Relaxed crystal structures

LiF (R-3m), relaxed in r2SCAN:
{"group": "R-3m", "cell": {"a": 2.79, "c": 21.275}, "sites": [["Li", "3b", 0, 0, 0.5], ["Li", "6c", 0, 0, 0.3875], ["F", "3a", 0, 0, 0], ["F", "6c", 0, 0, 0.2228]]}
